Relaxed surfaces of MgHf4N5 (I4/m)

Miller indices refer to the conventional cell with roughly a = 7.1 Å, c = 4.5 Å. A slab's termination, or an adsorbate's site, needn't be the most stable one. Unless it was free, the lattice is the bulk crystal's, which may come from another functional.

A (001) slab (16 Hf, 4 Mg and 20 N atoms), relaxed in r2SCAN:
40
Lattice="7.1146 0 0 0 7.1146 0 0 0 21.7207" pbc="T T F"
Mg 0 0 7.52
N 4.961 0.705 7.483
N 0.705 2.154 7.483
N 3.557 3.557 7.454
N 6.41 4.961 7.483
N 2.154 6.41 7.483
Hf 2.809 1.418 7.612
Hf 5.696 2.809 7.612
Hf 1.418 4.305 7.612
Hf 4.305 5.696 7.612
N 2.871 1.455 9.672
N 5.66 2.871 9.672
Mg 3.557 3.557 9.735
N 1.455 4.243 9.672
N 4.243 5.66 9.672
N 0 0 9.763
Hf 5.016 0.719 9.802
Hf 0.719 2.099 9.802
Hf 6.395 5.016 9.802
Hf 2.099 6.395 9.802
Hf 2.838 1.459 11.919
Hf 5.656 2.838 11.919
Hf 1.459 4.277 11.919
Hf 4.277 5.656 11.919
Mg 0 0 11.986
N 5.012 0.686 12.049
N 0.686 2.103 12.049
N 3.557 3.557 11.958
N 6.429 5.012 12.049
N 2.103 6.429 12.049
Hf 4.976 0.748 14.108
Hf 0.748 2.139 14.108
Hf 6.367 4.976 14.108
Hf 2.139 6.367 14.108
N 2.853 1.403 14.238
N 5.711 2.853 14.238
Mg 3.557 3.557 14.201
N 1.403 4.262 14.238
N 4.262 5.711 14.238
N 0 0 14.267

A (001) slab with S added as an adsorbate (16 Hf, 4 Mg, 20 N and 1 S atoms), relaxed in r2SCAN with the first 20 atoms held:
41
Lattice="7.1146 0 0 0 7.1146 0 0 0 21.7207" pbc="T T F"
N 4.961 0.705 6.233
N 0.705 2.154 6.233
N 3.557 3.557 6.204
N 6.41 4.961 6.233
N 2.154 6.41 6.233
Mg 0 0 6.27
Hf 2.809 1.418 6.362
Hf 5.696 2.809 6.362
Hf 1.418 4.305 6.362
Hf 4.305 5.696 6.362
N 2.871 1.455 8.422
N 5.66 2.871 8.422
N 1.455 4.243 8.422
N 4.243 5.66 8.422
N 0 0 8.513
Mg 3.557 3.557 8.485
Hf 5.016 0.719 8.552
Hf 0.719 2.099 8.552
Hf 6.395 5.016 8.552
Hf 2.099 6.395 8.552
Hf 2.83 1.414 10.694
Hf 5.648 2.804 10.687
N 3.557 3.557 10.684
Hf 1.467 4.311 10.687
Hf 4.285 5.7 10.694
Mg 0 0 10.827
N 0.684 2.117 10.835
N 6.431 4.998 10.835
N 4.991 0.704 10.86
N 2.124 6.411 10.86
N 2.803 1.496 12.816
N 4.312 5.619 12.816
Hf 0.749 2.136 12.899
Hf 6.366 4.979 12.899
N 5.707 2.836 12.996
Mg 3.557 3.557 12.958
N 1.407 4.278 12.996
N 0 0 13.085
Hf 4.908 0.731 13.166
Hf 2.207 6.383 13.166
S 3.557 0 15.193

A (001) slab with S added as an adsorbate (16 Hf, 4 Mg, 20 N and 1 S atoms), relaxed in r2SCAN with the first 20 atoms held:
41
Lattice="7.1146 0 0 0 7.1146 0 0 0 21.7207" pbc="T T F"
N 4.961 0.705 6.233
N 0.705 2.154 6.233
N 3.557 3.557 6.204
N 6.41 4.961 6.233
N 2.154 6.41 6.233
Mg 0 0 6.27
Hf 2.809 1.418 6.362
Hf 5.696 2.809 6.362
Hf 1.418 4.305 6.362
Hf 4.305 5.696 6.362
N 2.871 1.455 8.422
N 5.66 2.871 8.422
N 1.455 4.243 8.422
N 4.243 5.66 8.422
N 0 0 8.513
Mg 3.557 3.557 8.485
Hf 5.016 0.719 8.552
Hf 0.719 2.099 8.552
Hf 6.395 5.016 8.552
Hf 2.099 6.395 8.552
Hf 2.852 1.437 10.706
Hf 5.649 2.804 10.696
N 3.553 3.554 10.714
Hf 1.451 4.28 10.69
Hf 4.295 5.716 10.693
Mg 7.067 0.023 10.801
N 4.978 0.708 10.778
N 0.691 2.121 10.839
N 6.42 5.005 10.833
N 2.117 6.415 10.819
N 2.803 1.398 12.93
Hf 0.725 2.132 12.915
N 5.727 2.884 12.929
Hf 6.353 5.003 12.91
N 4.26 5.708 12.922
Hf 2.142 6.378 12.903
Mg 3.561 3.555 13.009
N 1.388 4.27 12.971
N 0.038 7.109 12.985
Hf 4.959 0.765 13.369
S 4.981 0.733 15.63

A (001) slab with F added as an adsorbate (1 F, 16 Hf, 4 Mg and 20 N atoms), relaxed in r2SCAN with the first 20 atoms held:
41
Lattice="7.1146 0 0 0 7.1146 0 0 0 21.7207" pbc="T T F"
N 4.961 0.705 6.233
N 0.705 2.154 6.233
N 3.557 3.557 6.204
N 6.41 4.961 6.233
N 2.154 6.41 6.233
Mg 0 0 6.27
Hf 2.809 1.418 6.362
Hf 5.696 2.809 6.362
Hf 1.418 4.305 6.362
Hf 4.305 5.696 6.362
N 2.871 1.455 8.422
N 5.66 2.871 8.422
N 1.455 4.243 8.422
N 4.243 5.66 8.422
N 0 0 8.513
Mg 3.557 3.557 8.485
Hf 5.016 0.719 8.552
Hf 0.719 2.099 8.552
Hf 6.395 5.016 8.552
Hf 2.099 6.395 8.552
Hf 2.81 1.464 10.672
Hf 5.702 2.826 10.678
N 3.558 3.561 10.708
Hf 1.447 4.269 10.678
Hf 4.276 5.662 10.671
Mg 0.014 0.034 10.768
N 5.005 0.693 10.813
N 0.698 2.125 10.828
N 6.422 5.007 10.804
N 2.111 6.426 10.816
Hf 4.984 0.755 12.87
N 1.401 4.284 12.948
Hf 6.368 4.988 12.867
Hf 2.137 6.376 12.872
N 2.871 1.401 12.955
N 5.704 2.861 12.951
Mg 3.569 3.559 12.957
N 4.261 5.721 12.974
N 7.112 7.096 12.994
Hf 0.761 2.156 13.142
F 0.739 2.139 15.09
